Relaxed structures from a DFT study of F at the Σ9 (221)[1-10] symmetric tilt grain boundary in bcc Mo

They can include metastable forms and reference structures, such as a clean host or a free molecule. Learned potentials proposed many of the starting structures, and made any amorphous part.

A periodic cell (1 F and 144 Mo atoms), relaxed in r2SCAN with the first 21 atoms held:
145
Lattice="6.6838 6.6838 0 -6.6838 6.6838 0 0 0 25.7116" pbc="T T T"
Mo -2.228 5.874 0.525
Mo 2.228 5.874 0.525
Mo 0 12.558 0.525
Mo 0 4.36 0.55
Mo -2.228 11.044 0.55
Mo 2.228 11.044 0.55
Mo -2.228 2.847 0.97
Mo 2.228 2.847 0.97
Mo 0 9.531 0.97
Mo 0 1.44 1.784
Mo -2.228 8.124 1.784
Mo 2.228 8.124 1.784
Mo -2.228 5.255 23.908
Mo 2.228 5.255 23.908
Mo 0 11.939 23.908
Mo -4.456 6.87 24.622
Mo 0 6.87 24.622
Mo 4.456 6.87 24.622
Mo 0 1.664 24.924
Mo -2.228 8.348 24.924
Mo 2.228 8.348 24.924
Mo -4.455 6.617 2.27
Mo -0.001 6.618 2.269
Mo 4.456 6.62 2.268
Mo -2.228 5.054 2.834
Mo 2.229 5.056 2.834
Mo -0.002 11.74 2.834
Mo -0.001 3.608 3.24
Mo -2.228 10.292 3.239
Mo 2.229 10.292 3.24
Mo -4.458 8.814 3.795
Mo 0.001 8.813 3.796
Mo 4.456 8.813 3.794
Mo 0.001 0.662 4.354
Mo -2.229 7.347 4.355
Mo 2.225 7.346 4.353
Mo -4.456 5.844 4.861
Mo 0 5.844 4.861
Mo 4.455 5.845 4.864
Mo -2.229 4.359 5.377
Mo 2.224 4.353 5.373
Mo 0.002 11.036 5.373
Mo -0.004 2.874 5.906
Mo -2.229 9.556 5.898
Mo 2.231 9.558 5.906
Mo -4.456 8.074 6.426
Mo -0.002 8.074 6.426
Mo 4.455 8.077 6.417
Mo -2.229 6.584 6.955
Mo 2.225 6.59 6.951
Mo 0.003 13.273 6.952
Mo -4.459 5.101 7.481
Mo 0.004 5.103 7.481
Mo 4.456 5.105 7.471
Mo -2.228 3.619 7.999
Mo 2.229 3.613 7.991
Mo -0.003 10.297 7.992
Mo -0.01 2.137 8.512
Mo -2.229 8.818 8.517
Mo 2.236 8.82 8.511
Mo 4.455 7.328 9.04
Mo -4.448 7.328 9.052
Mo -0.01 7.328 9.053
Mo -2.229 5.835 9.568
Mo 2.222 5.85 9.558
Mo 0.005 12.534 9.558
Mo -0.001 4.367 10.124
Mo -2.228 11.053 10.085
Mo 2.228 11.051 10.122
Mo -2.229 2.891 10.625
Mo 2.199 2.875 10.611
Mo 0.026 9.559 10.61
Mo 0.01 1.465 11.05
Mo -2.228 8.128 11.06
Mo 2.217 8.149 11.05
Mo -4.449 6.535 11.713
Mo -0.007 6.535 11.713
Mo 4.455 6.606 11.658
Mo -2.229 5.039 12.055
Mo 2.219 5.071 12.053
Mo 0.008 11.754 12.052
Mo -2.229 10.348 12.633
Mo -0.031 0.752 13.385
Mo 2.21 2.25 13.371
Mo -2.227 2.301 13.39
Mo -2.228 7.43 13.424
Mo 2.258 7.441 13.385
Mo 0.017 8.936 13.372
Mo 0.023 3.814 13.862
Mo 2.203 10.499 13.859
F 4.456 4.813 14.512
Mo -2.228 5.192 14.655
Mo 2.172 5.15 14.686
Mo 0.055 11.83 14.687
Mo -4.471 6.705 15.127
Mo 0.015 6.705 15.127
Mo 4.457 6.876 15.243
Mo -0.02 1.599 15.711
Mo -2.229 8.31 15.718
Mo 2.247 8.283 15.711
Mo -2.228 3.088 16.142
Mo 2.198 3.011 16.161
Mo 0.032 9.694 16.162
Mo -4.443 4.532 16.686
Mo -0.013 4.533 16.686
Mo 4.455 4.495 16.746
Mo -2.229 6.038 17.222
Mo 2.218 5.999 17.251
Mo 0.008 12.683 17.251
Mo -4.465 7.504 17.748
Mo 0.007 7.504 17.747
Mo 4.455 7.51 17.759
Mo -0.005 2.321 18.271
Mo -2.228 9.003 18.272
Mo 2.232 9.005 18.272
Mo -2.228 3.8 18.8
Mo 2.22 3.801 18.802
Mo 0.008 10.485 18.802
Mo -4.448 5.289 19.314
Mo -0.011 5.289 19.314
Mo 4.455 5.285 19.322
Mo 0.001 0.099 19.848
Mo -2.228 6.783 19.845
Mo 2.226 6.783 19.848
Mo -4.457 8.268 20.37
Mo 0.001 8.268 20.37
Mo 4.456 8.27 20.38
Mo 0 3.081 20.884
Mo -2.228 9.762 20.884
Mo 2.227 9.764 20.884
Mo -2.228 4.559 21.403
Mo 2.227 4.558 21.401
Mo 0 11.241 21.401
Mo -4.456 6.06 21.946
Mo -0.001 6.06 21.946
Mo 4.455 6.058 21.949
Mo 0 0.854 22.456
Mo -2.228 7.539 22.453
Mo 2.226 7.538 22.456
Mo -2.229 2.338 23.017
Mo 2.229 2.337 23.022
Mo -0.002 9.021 23.023
Mo -0.001 3.824 23.503
Mo -2.229 10.507 23.504
Mo 2.227 10.508 23.503

A periodic cell (1 F and 143 Mo atoms), relaxed in r2SCAN with the first 21 atoms held:
144
Lattice="6.6838 6.6838 0 -6.6838 6.6838 0 0 0 25.7116" pbc="T T T"
Mo -2.228 5.874 0.525
Mo 2.228 5.874 0.525
Mo 0 12.558 0.525
Mo 0 4.36 0.55
Mo -2.228 11.044 0.55
Mo 2.228 11.044 0.55
Mo -2.228 2.847 0.97
Mo 2.228 2.847 0.97
Mo 0 9.531 0.97
Mo 0 1.44 1.784
Mo -2.228 8.124 1.784
Mo 2.228 8.124 1.784
Mo -2.228 5.255 23.908
Mo 2.228 5.255 23.908
Mo 0 11.939 23.908
Mo -4.456 6.87 24.622
Mo 0 6.87 24.622
Mo 4.456 6.87 24.622
Mo 0 1.664 24.924
Mo -2.228 8.348 24.924
Mo 2.228 8.348 24.924
Mo -4.456 6.592 2.289
Mo 0.002 6.595 2.283
Mo 4.455 6.594 2.284
Mo -2.228 5.024 2.844
Mo 2.227 5.022 2.841
Mo -0.001 11.707 2.843
Mo -0.002 3.576 3.265
Mo -2.228 10.259 3.265
Mo 2.227 10.256 3.258
Mo -4.456 8.767 3.815
Mo 0.002 8.77 3.823
Mo 4.454 8.77 3.822
Mo -0.004 0.608 4.379
Mo -2.226 7.292 4.38
Mo 2.227 7.292 4.384
Mo -4.457 5.782 4.892
Mo 0.001 5.784 4.893
Mo 4.453 5.785 4.892
Mo -2.232 4.287 5.406
Mo 2.226 4.293 5.406
Mo 0.001 10.971 5.406
Mo 0.008 2.802 5.938
Mo -2.237 9.485 5.938
Mo 2.228 9.473 5.952
Mo -4.458 7.989 6.45
Mo -0.004 7.995 6.459
Mo 4.457 7.994 6.459
Mo -2.221 6.493 6.996
Mo 2.226 6.5 7.009
Mo -0.01 13.178 6.996
Mo -4.456 5.008 7.531
Mo -0.005 5.011 7.524
Mo 4.46 5.011 7.524
Mo -2.23 3.494 8.05
Mo 0 10.179 8.05
Mo 2.227 3.549 8.058
Mo -0.005 2.038 8.529
Mo -2.226 8.722 8.529
Mo 2.226 8.685 8.541
Mo -4.457 7.225 9.09
Mo 0.02 7.183 9.118
Mo 4.432 7.183 9.119
Mo -2.228 5.727 9.618
Mo 2.227 5.785 9.649
Mo -0.002 12.411 9.617
Mo 2.227 11.009 10.139
Mo -0.022 4.227 10.207
Mo -2.207 10.912 10.208
Mo 2.225 2.728 10.607
Mo -2.249 2.679 10.656
Mo 0.016 9.361 10.656
Mo -0.028 1.357 10.999
Mo -2.205 8.046 11
F 2.226 8.949 11.043
Mo -4.455 6.376 11.889
Mo 2.228 4.831 12.021
Mo -2.238 4.906 12.079
Mo 0.019 6.305 12.122
Mo 4.439 6.305 12.121
Mo 0.012 11.59 12.08
Mo 2.233 7.728 12.94
Mo 0.01 0.88 13.342
Mo -2.228 7.563 13.341
Mo 2.231 2.392 13.44
Mo -2.212 2.443 13.493
Mo -0.01 9.128 13.494
Mo 0.006 3.912 13.863
Mo -2.23 10.595 13.862
Mo 2.231 10.636 13.927
Mo 2.23 5.441 14.498
Mo -2.218 5.368 14.624
Mo -0.007 12.053 14.623
Mo -4.452 6.852 15.14
Mo 0.039 6.86 15.068
Mo 4.422 6.859 15.068
Mo 2.23 8.371 15.536
Mo 0.009 1.702 15.681
Mo -2.234 8.387 15.679
Mo -2.227 3.154 16.098
Mo 2.23 3.172 16.074
Mo 0.004 9.838 16.098
Mo -4.454 4.622 16.65
Mo 0.02 4.646 16.631
Mo 4.44 4.646 16.631
Mo -2.214 6.108 17.205
Mo 2.229 6.113 17.161
Mo -0.012 12.792 17.205
Mo -4.454 7.596 17.728
Mo 0.018 7.606 17.697
Mo 4.441 7.607 17.697
Mo 0.004 2.408 18.233
Mo -2.23 9.092 18.233
Mo 2.229 9.081 18.219
Mo -2.223 3.884 18.76
Mo 2.229 3.888 18.757
Mo -0.002 10.569 18.76
Mo -4.455 5.362 19.283
Mo 0.007 5.364 19.277
Mo 4.449 5.365 19.276
Mo -0.005 0.166 19.817
Mo -2.222 6.849 19.818
Mo 2.229 6.849 19.81
Mo -4.454 8.326 20.347
Mo 0.001 8.323 20.339
Mo 4.457 8.324 20.339
Mo 0.002 3.132 20.859
Mo -2.228 9.816 20.859
Mo 2.228 9.813 20.854
Mo -2.226 4.601 21.377
Mo 2.228 4.604 21.376
Mo -0.001 11.285 21.376
Mo -4.456 6.092 21.924
Mo 0.002 6.094 21.926
Mo 4.455 6.094 21.926
Mo -0.001 0.882 22.443
Mo -2.226 7.566 22.443
Mo 2.228 7.569 22.439
Mo -2.228 2.359 22.999
Mo 2.228 2.358 23.001
Mo 0.001 9.043 23
Mo -0.001 3.839 23.486
Mo -2.228 10.523 23.486
Mo 2.228 10.523 23.485

A periodic cell (1 F and 144 Mo atoms), relaxed in r2SCAN with the first 21 atoms held:
145
Lattice="6.6838 6.6838 0 -6.6838 6.6838 0 0 0 25.7116" pbc="T T T"
Mo -2.228 5.874 0.525
Mo 2.228 5.874 0.525
Mo 0 12.558 0.525
Mo 0 4.36 0.55
Mo -2.228 11.044 0.55
Mo 2.228 11.044 0.55
Mo -2.228 2.847 0.97
Mo 2.228 2.847 0.97
Mo 0 9.531 0.97
Mo 0 1.44 1.784
Mo -2.228 8.124 1.784
Mo 2.228 8.124 1.784
Mo -2.228 5.255 23.908
Mo 2.228 5.255 23.908
Mo 0 11.939 23.908
Mo -4.456 6.87 24.622
Mo 0 6.87 24.622
Mo 4.456 6.87 24.622
Mo 0 1.664 24.924
Mo -2.228 8.348 24.924
Mo 2.228 8.348 24.924
Mo -4.456 6.618 2.268
Mo -0.001 6.617 2.269
Mo 4.456 6.618 2.269
Mo -2.228 5.053 2.834
Mo 2.227 5.053 2.832
Mo 0 11.737 2.832
Mo -0.001 3.608 3.241
Mo -2.228 10.292 3.239
Mo 2.229 10.292 3.241
Mo -4.456 8.813 3.794
Mo 0 8.813 3.795
Mo 4.456 8.812 3.797
Mo 0.002 0.659 4.354
Mo -2.229 7.346 4.355
Mo 2.225 7.343 4.353
Mo -4.457 5.842 4.863
Mo 0 5.843 4.863
Mo 4.456 5.842 4.861
Mo -2.229 4.359 5.376
Mo 2.225 4.352 5.375
Mo 0.001 11.035 5.375
Mo -0.002 2.87 5.904
Mo -2.228 9.551 5.903
Mo 2.23 9.555 5.905
Mo -4.455 8.072 6.425
Mo -0.002 8.073 6.425
Mo 4.455 8.077 6.414
Mo -2.228 6.58 6.962
Mo 2.226 6.583 6.956
Mo 0.002 13.267 6.956
Mo -4.453 5.1 7.481
Mo -0.001 5.1 7.481
Mo 4.456 5.095 7.473
Mo -2.229 3.613 7.994
Mo 2.221 3.605 7.988
Mo 0.007 10.289 7.988
Mo -0.004 2.137 8.512
Mo -2.228 8.82 8.517
Mo 2.231 8.82 8.512
Mo 4.455 7.325 9.037
Mo -4.459 7.321 9.06
Mo 0.003 7.32 9.059
Mo 2.217 5.84 9.566
Mo -2.228 5.865 9.58
Mo 0.01 12.523 9.564
Mo -2.227 10.998 10.04
Mo -0.001 4.368 10.131
Mo 2.228 11.053 10.131
Mo 2.196 2.85 10.612
Mo -2.229 2.932 10.604
Mo 0.03 9.534 10.613
Mo -0.009 1.462 11.049
Mo -2.227 8.138 11.042
Mo 2.239 8.146 11.048
Mo 4.455 6.746 11.564
Mo -4.471 6.491 11.743
Mo 0.016 6.49 11.743
Mo 2.172 5.022 12.067
Mo -2.228 5.053 12.076
Mo 0.054 11.707 12.067
F 4.457 4.685 12.244
Mo -0.028 0.767 13.383
Mo -2.229 2.316 13.408
Mo 2.211 2.271 13.412
Mo 2.254 7.449 13.383
Mo -2.228 7.465 13.373
Mo 0.014 8.955 13.412
Mo -0.003 3.821 13.832
Mo 2.226 10.503 13.832
Mo -2.231 10.426 14.198
Mo -2.229 5.21 14.664
Mo 2.204 5.209 14.701
Mo 0.021 11.893 14.701
Mo -4.462 6.733 15.141
Mo 0.006 6.735 15.14
Mo 4.455 6.741 15.138
Mo -0.008 1.607 15.705
Mo -2.229 8.286 15.718
Mo 2.233 8.292 15.704
Mo -2.229 3.061 16.122
Mo 2.188 3.041 16.162
Mo 0.037 9.725 16.163
Mo -4.449 4.538 16.682
Mo -0.009 4.539 16.683
Mo 4.455 4.534 16.704
Mo -2.229 6.01 17.237
Mo 2.224 6.017 17.248
Mo 0 12.701 17.248
Mo 4.454 7.514 17.749
Mo -4.457 7.514 17.752
Mo -0.001 7.513 17.752
Mo -0.014 2.325 18.27
Mo -2.23 9.005 18.274
Mo 2.239 9.008 18.27
Mo -2.229 3.814 18.792
Mo 2.224 3.811 18.797
Mo 0.003 10.494 18.797
Mo -4.458 5.296 19.315
Mo -0.002 5.295 19.316
Mo 4.455 5.298 19.32
Mo 0 0.107 19.851
Mo -2.229 6.788 19.85
Mo 2.226 6.791 19.85
Mo -4.457 8.273 20.369
Mo 0.001 8.273 20.369
Mo 4.456 8.272 20.376
Mo -0.004 3.086 20.883
Mo -2.229 9.769 20.889
Mo 2.229 9.769 20.883
Mo -2.229 4.561 21.401
Mo 2.226 4.56 21.405
Mo 0 11.245 21.405
Mo -4.456 6.063 21.947
Mo -0.001 6.063 21.947
Mo 4.455 6.062 21.946
Mo 0 0.857 22.455
Mo -2.229 7.542 22.454
Mo 2.226 7.541 22.455
Mo -2.228 2.34 23.021
Mo 2.226 2.339 23.021
Mo 0.001 9.023 23.02
Mo -0.002 3.824 23.503
Mo -2.229 10.508 23.503
Mo 2.228 10.508 23.504

A periodic cell (1 F and 143 Mo atoms), relaxed in r2SCAN with the first 21 atoms held:
144
Lattice="6.6838 6.6838 0 -6.6838 6.6838 0 0 0 25.7116" pbc="T T T"
Mo -2.228 5.874 0.525
Mo 2.228 5.874 0.525
Mo 0 12.558 0.525
Mo 0 4.36 0.55
Mo -2.228 11.044 0.55
Mo 2.228 11.044 0.55
Mo -2.228 2.847 0.97
Mo 2.228 2.847 0.97
Mo 0 9.531 0.97
Mo 0 1.44 1.784
Mo -2.228 8.124 1.784
Mo 2.228 8.124 1.784
Mo -2.228 5.255 23.908
Mo 2.228 5.255 23.908
Mo 0 11.939 23.908
Mo -4.456 6.87 24.622
Mo 0 6.87 24.622
Mo 4.456 6.87 24.622
Mo 0 1.664 24.924
Mo -2.228 8.348 24.924
Mo 2.228 8.348 24.924
Mo -4.455 6.595 2.286
Mo 0.001 6.595 2.283
Mo 4.456 6.595 2.283
Mo -2.228 5.026 2.841
Mo 2.228 5.026 2.84
Mo 0 11.709 2.841
Mo -0.001 3.578 3.259
Mo -2.227 10.262 3.259
Mo 2.228 10.26 3.26
Mo -4.456 8.772 3.815
Mo 0.001 8.771 3.816
Mo 4.457 8.771 3.815
Mo -0.003 0.614 4.378
Mo -2.225 7.299 4.378
Mo 2.227 7.299 4.376
Mo -4.456 5.79 4.887
Mo 0.001 5.792 4.89
Mo 4.455 5.792 4.889
Mo -2.23 4.296 5.401
Mo 2.228 4.297 5.399
Mo 0.001 10.98 5.401
Mo -0.002 2.809 5.931
Mo -2.226 9.493 5.931
Mo 2.228 9.488 5.937
Mo -4.456 8.002 6.451
Mo 0.008 8.004 6.461
Mo 4.447 8.005 6.461
Mo -2.223 6.504 6.989
Mo 2.228 6.504 7.001
Mo -0.004 13.188 6.989
Mo -4.454 5.01 7.524
Mo 0.003 5.022 7.515
Mo 4.455 5.022 7.515
Mo -2.237 3.519 8.04
Mo 2.228 3.526 8.031
Mo 0.009 10.202 8.041
Mo -0.006 2.043 8.529
Mo -2.222 8.728 8.529
Mo 2.229 8.711 8.592
Mo -4.456 7.216 9.087
Mo 0.014 7.215 9.112
Mo 4.444 7.215 9.113
Mo -2.222 5.747 9.609
Mo 2.228 5.763 9.637
Mo -0.005 12.431 9.608
Mo -0.007 4.261 10.185
Mo -2.221 10.944 10.186
Mo 2.228 10.934 10.205
Mo -2.249 2.744 10.637
Mo 2.228 2.771 10.605
Mo 0.021 9.427 10.638
Mo -0.004 1.358 11.015
Mo -2.223 8.042 11.016
Mo 2.23 7.898 11.169
Mo -4.455 6.424 11.82
Mo 0.033 6.365 11.921
Mo 4.425 6.368 11.921
Mo 2.228 4.88 12.099
Mo -2.226 4.951 12.077
Mo 0 11.636 12.077
F 2.227 8.742 13.175
Mo 0.004 0.885 13.361
Mo 2.228 2.383 13.426
Mo -2.23 7.568 13.362
Mo -2.133 2.374 13.45
Mo -0.093 9.058 13.454
Mo -0.02 3.889 13.845
Mo -2.209 10.572 13.846
Mo 2.228 10.739 14.067
Mo 2.228 5.455 14.536
Mo -2.233 5.336 14.637
Mo 0.003 12.021 14.636
Mo 0.036 6.826 15.091
Mo 4.419 6.827 15.093
Mo -4.456 6.87 15.148
Mo 2.228 8.324 15.583
Mo 0.014 1.695 15.696
Mo -2.243 8.38 15.696
Mo -2.219 3.122 16.102
Mo 2.228 3.187 16.069
Mo -0.009 9.806 16.102
Mo -4.457 4.608 16.646
Mo 0.005 4.633 16.64
Mo 4.45 4.633 16.64
Mo -2.216 6.095 17.214
Mo 2.227 6.104 17.172
Mo -0.013 12.779 17.214
Mo -4.456 7.582 17.74
Mo 0.006 7.593 17.71
Mo 4.448 7.593 17.709
Mo 0.011 2.398 18.239
Mo -2.24 9.082 18.24
Mo 2.227 9.061 18.208
Mo -2.23 3.873 18.762
Mo 2.228 3.882 18.759
Mo 0.001 10.557 18.762
Mo -4.457 5.348 19.29
Mo 0.004 5.355 19.284
Mo 4.45 5.356 19.283
Mo -0.007 0.158 19.824
Mo -2.222 6.842 19.824
Mo 2.228 6.84 19.813
Mo 0.003 8.32 20.339
Mo 4.453 8.321 20.339
Mo -4.456 8.32 20.354
Mo 0 3.128 20.861
Mo -2.229 9.811 20.861
Mo 2.227 9.806 20.865
Mo -2.228 4.596 21.382
Mo 2.227 4.6 21.379
Mo -0.002 11.28 21.381
Mo -4.457 6.089 21.925
Mo 0.002 6.091 21.93
Mo 4.453 6.092 21.93
Mo -0.003 0.88 22.444
Mo -2.227 7.564 22.444
Mo 2.227 7.566 22.44
Mo -2.227 2.355 23.005
Mo 2.228 2.355 23.004
Mo -0.001 9.039 23.005
Mo 0 3.838 23.489
Mo -2.23 10.521 23.489
Mo 2.227 10.52 23.488

A periodic cell (1 F and 144 Mo atoms), relaxed in r2SCAN with the first 21 atoms held:
145
Lattice="6.6838 6.6838 0 -6.6838 6.6838 0 0 0 25.7116" pbc="T T T"
Mo -2.228 5.874 0.525
Mo 2.228 5.874 0.525
Mo 0 12.558 0.525
Mo 0 4.36 0.55
Mo -2.228 11.044 0.55
Mo 2.228 11.044 0.55
Mo -2.228 2.847 0.97
Mo 2.228 2.847 0.97
Mo 0 9.531 0.97
Mo 0 1.44 1.784
Mo -2.228 8.124 1.784
Mo 2.228 8.124 1.784
Mo -2.228 5.255 23.908
Mo 2.228 5.255 23.908
Mo 0 11.939 23.908
Mo -4.456 6.87 24.622
Mo 0 6.87 24.622
Mo 4.456 6.87 24.622
Mo 0 1.664 24.924
Mo -2.228 8.348 24.924
Mo 2.228 8.348 24.924
Mo -4.456 6.612 2.269
Mo 0 6.611 2.268
Mo 4.456 6.612 2.27
Mo -2.229 5.048 2.832
Mo 2.228 5.046 2.831
Mo 0 11.731 2.831
Mo -0.002 3.601 3.24
Mo -2.228 10.285 3.239
Mo 2.228 10.286 3.242
Mo -4.456 8.803 3.793
Mo 0 8.805 3.795
Mo 4.456 8.805 3.794
Mo -0.002 0.65 4.354
Mo -2.23 7.334 4.353
Mo 2.227 7.335 4.353
Mo -4.457 5.831 4.862
Mo -0.001 5.832 4.86
Mo 4.456 5.831 4.858
Mo -2.229 4.342 5.377
Mo 2.227 4.342 5.372
Mo -0.003 11.024 5.376
Mo 0 2.858 5.902
Mo -2.228 9.539 5.905
Mo 2.229 9.542 5.903
Mo -4.458 8.057 6.423
Mo 0.002 8.057 6.422
Mo 4.453 8.059 6.422
Mo -2.228 6.567 6.957
Mo 2.23 6.569 6.95
Mo 0 13.251 6.956
Mo -4.457 5.084 7.481
Mo -0.002 5.083 7.482
Mo 4.459 5.086 7.486
Mo -2.231 3.595 7.994
Mo 2.223 3.588 7.994
Mo 0.01 10.271 7.989
Mo -0.013 2.111 8.505
Mo -2.224 8.799 8.507
Mo 2.232 8.805 8.512
Mo -4.46 7.299 9.05
Mo 0.013 7.302 9.041
Mo 4.457 7.324 9.047
Mo -2.229 5.823 9.572
Mo 2.226 5.833 9.567
Mo -0.001 12.509 9.576
Mo -2.19 11.07 10.044
Mo 0.01 4.351 10.126
Mo 2.221 11.035 10.144
Mo 2.163 2.833 10.539
Mo -2.227 2.874 10.621
Mo 0.012 9.544 10.618
Mo 0.012 1.444 11.047
Mo -2.182 8.02 10.992
Mo 2.228 8.132 11.033
Mo 0.02 6.512 11.734
Mo 4.466 6.579 11.695
Mo -4.469 6.499 11.752
Mo -2.22 5.012 12.07
Mo 2.215 5.147 12.063
F -3.107 10.01 12.147
Mo -0.035 11.703 12.077
Mo -0.012 0.786 13.386
Mo -2.222 2.319 13.418
Mo -2.222 7.411 13.377
Mo 2.235 7.506 13.38
Mo 0.008 9 13.412
Mo 2.168 2.283 13.532
Mo 0.002 3.816 13.896
Mo 2.229 10.515 13.854
Mo -2.147 10.508 14.106
Mo -2.227 5.232 14.665
Mo 2.225 5.25 14.695
Mo 0.016 11.912 14.676
Mo -4.457 6.764 15.143
Mo 0.007 6.756 15.149
Mo 4.454 6.767 15.149
Mo -0.013 1.62 15.718
Mo -2.215 8.311 15.705
Mo 2.228 8.311 15.717
Mo -2.232 3.071 16.132
Mo 2.212 3.062 16.152
Mo 0.025 9.749 16.16
Mo -4.449 4.553 16.691
Mo -0.006 4.555 16.684
Mo 4.46 4.563 16.704
Mo -2.231 6.027 17.242
Mo 0.003 12.713 17.247
Mo 2.226 6.03 17.252
Mo -4.453 7.53 17.753
Mo -0.001 7.529 17.755
Mo 4.454 7.534 17.758
Mo -0.007 2.338 18.272
Mo -2.229 9.022 18.269
Mo 2.234 9.021 18.27
Mo -2.227 3.828 18.797
Mo 2.224 3.824 18.801
Mo 0 10.507 18.799
Mo -4.457 5.304 19.317
Mo -0.001 5.306 19.315
Mo 4.453 5.309 19.319
Mo 0.001 0.117 19.851
Mo -2.228 6.8 19.851
Mo 2.226 6.8 19.853
Mo -4.455 8.281 20.372
Mo 0.001 8.283 20.369
Mo 4.456 8.282 20.373
Mo -0.003 3.093 20.887
Mo -2.229 9.776 20.888
Mo 2.229 9.778 20.886
Mo -2.228 4.569 21.402
Mo 2.227 4.566 21.403
Mo 0.001 11.251 21.404
Mo -4.456 6.07 21.948
Mo -0.001 6.069 21.948
Mo 4.456 6.068 21.948
Mo -0.001 0.862 22.456
Mo -2.228 7.547 22.456
Mo 2.227 7.546 22.456
Mo -2.229 2.344 23.026
Mo 2.226 2.344 23.023
Mo 0 9.028 23.023
Mo -0.001 3.827 23.504
Mo -2.229 10.51 23.505
Mo 2.227 10.511 23.505

A periodic cell (1 F and 144 Mo atoms), relaxed in r2SCAN with the first 21 atoms held:
145
Lattice="6.6838 6.6838 0 -6.6838 6.6838 0 0 0 25.7116" pbc="T T T"
Mo -2.228 5.874 0.525
Mo 2.228 5.874 0.525
Mo 0 12.558 0.525
Mo 0 4.36 0.55
Mo -2.228 11.044 0.55
Mo 2.228 11.044 0.55
Mo -2.228 2.847 0.97
Mo 2.228 2.847 0.97
Mo 0 9.531 0.97
Mo 0 1.44 1.784
Mo -2.228 8.124 1.784
Mo 2.228 8.124 1.784
Mo -2.228 5.255 23.908
Mo 2.228 5.255 23.908
Mo 0 11.939 23.908
Mo -4.456 6.87 24.622
Mo 0 6.87 24.622
Mo 4.456 6.87 24.622
Mo 0 1.664 24.924
Mo -2.228 8.348 24.924
Mo 2.228 8.348 24.924
Mo -4.456 6.617 2.269
Mo 0.001 6.618 2.269
Mo 4.456 6.616 2.271
Mo -2.227 5.055 2.834
Mo 2.226 5.055 2.833
Mo 0 11.737 2.834
Mo 0 3.606 3.239
Mo -2.227 10.291 3.241
Mo 2.227 10.291 3.24
Mo -4.454 8.812 3.795
Mo 0 8.812 3.792
Mo 4.454 8.812 3.795
Mo -0.001 0.66 4.355
Mo -2.23 7.344 4.353
Mo 2.229 7.344 4.355
Mo -4.455 5.842 4.862
Mo -0.001 5.844 4.863
Mo 4.455 5.841 4.861
Mo 2.23 4.348 5.373
Mo -2.232 4.35 5.372
Mo 0 11.039 5.378
Mo -0.001 2.87 5.897
Mo -2.223 9.554 5.905
Mo 2.223 9.556 5.906
Mo -4.458 8.07 6.424
Mo 0 8.073 6.419
Mo 4.456 8.072 6.426
Mo -2.231 6.585 6.953
Mo 2.231 6.586 6.953
Mo -0.002 13.265 6.952
Mo -4.45 5.097 7.482
Mo 0.002 5.102 7.471
Mo 4.451 5.099 7.481
Mo -2.226 3.611 7.992
Mo 2.226 3.611 7.986
Mo -0.001 10.303 8.004
Mo 0 2.132 8.516
Mo -2.219 8.816 8.509
Mo 2.216 8.816 8.514
Mo -4.467 7.322 9.049
Mo 0.001 7.327 9.04
Mo 4.463 7.324 9.051
Mo -2.226 5.845 9.564
Mo 2.229 5.846 9.561
Mo -0.001 12.514 9.567
Mo -0.003 4.373 10.076
Mo -2.231 11.049 10.13
Mo 2.227 11.047 10.13
Mo -2.256 2.871 10.603
Mo 2.251 2.864 10.602
Mo -0.002 9.573 10.635
Mo -2.231 8.143 11.038
Mo 2.24 8.148 11.041
Mo -0.01 1.442 11.064
Mo -4.455 6.534 11.705
Mo 4.452 6.532 11.714
Mo 0.011 6.59 11.7
Mo 2.21 5.06 12.049
Mo -2.22 5.059 12.072
Mo -0.006 11.745 12.064
Mo -0.046 3.639 12.64
Mo -4.375 8.87 13.251
Mo 0.008 0.722 13.429
Mo -2.237 2.27 13.373
Mo -2.198 7.44 13.378
Mo 2.212 7.476 13.391
Mo -0.003 9.011 13.399
Mo -2.217 10.498 13.846
Mo 2.235 10.506 13.83
Mo -2.216 5.186 14.68
Mo 2.28 5.293 14.662
Mo 0.006 11.864 14.671
F 0.714 3.656 14.781
Mo -4.429 6.726 15.126
Mo 4.445 6.734 15.134
Mo -0.003 6.8 15.161
Mo -2.225 8.296 15.709
Mo 2.216 8.303 15.721
Mo -0.04 1.554 15.753
Mo -2.261 3.045 16.146
Mo -0.001 9.745 16.138
Mo 2.297 3.027 16.203
Mo -4.458 4.542 16.679
Mo 4.454 4.538 16.681
Mo -0.049 4.585 16.714
Mo -2.228 6.011 17.241
Mo 2.235 6.018 17.245
Mo 0.003 12.711 17.231
Mo -4.45 7.516 17.751
Mo -0.001 7.525 17.761
Mo 4.442 7.51 17.763
Mo -0.003 2.323 18.275
Mo -2.215 9.003 18.279
Mo 2.225 9.01 18.272
Mo -2.235 3.805 18.799
Mo 2.23 3.808 18.784
Mo 0.003 10.49 18.799
Mo -4.458 5.294 19.313
Mo -0.001 5.295 19.313
Mo 4.464 5.293 19.313
Mo 0.001 0.104 19.849
Mo -2.229 6.786 19.851
Mo 2.228 6.786 19.852
Mo -4.452 8.271 20.37
Mo 0.003 8.271 20.374
Mo 4.455 8.271 20.372
Mo 0.002 3.081 20.881
Mo -2.232 9.767 20.884
Mo 2.23 9.768 20.885
Mo -2.225 4.56 21.402
Mo 2.229 4.56 21.403
Mo 0 11.243 21.402
Mo -4.456 6.06 21.946
Mo 4.457 6.061 21.947
Mo 0 6.059 21.95
Mo 0.001 0.855 22.454
Mo -2.226 7.539 22.456
Mo 2.229 7.539 22.456
Mo -2.225 2.339 23.021
Mo 2.227 2.337 23.023
Mo 0 9.024 23.019
Mo 0.001 3.823 23.504
Mo -2.228 10.507 23.504
Mo 2.228 10.508 23.502
